Relaxed point defects in CaSnN2 (Pna21)

Each is one defect in a periodic cell, named by the atoms that it adds and removes. Nearby atoms may have rearranged, and its site needn't be the most stable one. Unless it was free, the lattice is the bulk crystal's, which may come from another functional.

One interstitial Ca atom (Ca17N32Sn16, charge +2), loosely relaxed in r2SCAN+rVV10:
65
Lattice="0 0 11.0986 -6.054 -7.7634 5.5493 6.054 -7.7634 5.5493" pbc="T T T"
Ca -0.374 -1.003 2.773
N -0.238 -4.718 4.891
N -0.548 -1.146 5.196
Ca 0.537 -6.865 5.394
Ca -2.513 -4.876 5.43
Ca 3.499 -4.85 5.49
Sn 0.458 -2.935 5.579
N -2.797 -8.536 7.604
N 3.412 -8.653 7.697
N 0.282 -3.133 7.655
N 0.653 -6.761 7.813
N 3.526 -5.118 7.903
N -2.397 -4.927 7.874
Ca -0.161 -0.767 7.918
Ca -3.42 -10.724 8.241
Ca -0.535 -8.732 8.192
Sn -0.304 -5.045 8.238
Sn -3.432 -6.719 8.299
Ca 2.528 -10.709 8.384
Sn 2.639 -6.893 8.399
Ca -1.642 -2.779 9.117
N -0.31 -12.466 10.32
N -3.31 -6.933 10.347
N -0.384 -4.606 10.321
N 2.715 -7.047 10.462
N -0.581 -1.242 10.531
N -3.598 -10.515 10.635
N -0.65 -8.836 10.584
N 2.354 -10.552 10.837
Ca 0.423 -14.593 11.022
Sn 0.25 -10.634 11
Ca 0.446 -6.787 11.043
Ca 3.525 -4.887 11.002
Sn -2.665 -8.724 11.081
Sn 3.465 -8.809 11.182
Ca -2.629 -4.891 11.152
Sn 0.535 -2.936 11.174
N -0.111 -10.816 13.041
N -2.89 -8.541 13.14
N 0.367 -3.119 13.211
N 3.447 -8.707 13.269
N 0.575 -14.358 13.428
Ca 2.095 -10.77 13.428
N 3.62 -5.104 13.376
N 0.641 -6.684 13.458
N -2.371 -4.989 13.519
Ca -3.456 -10.72 13.79
Ca -0.629 -8.675 13.781
Sn -0.526 -12.647 13.857
Sn 2.681 -6.875 13.909
Sn -3.436 -6.724 13.897
Sn -0.336 -4.902 13.926
N -0.286 -12.38 15.892
N -3.379 -6.979 15.946
N 2.474 -10.469 16.041
N 2.806 -6.977 15.977
N -3.545 -10.542 16.195
N -0.602 -8.895 16.169
Ca 0.493 -14.496 16.403
Sn 0.447 -10.621 16.62
Sn -2.618 -8.745 16.652
Sn 3.466 -8.726 16.751
N 0.321 -10.819 18.684
N 0.691 -14.219 18.776
Sn -0.423 -12.608 19.362
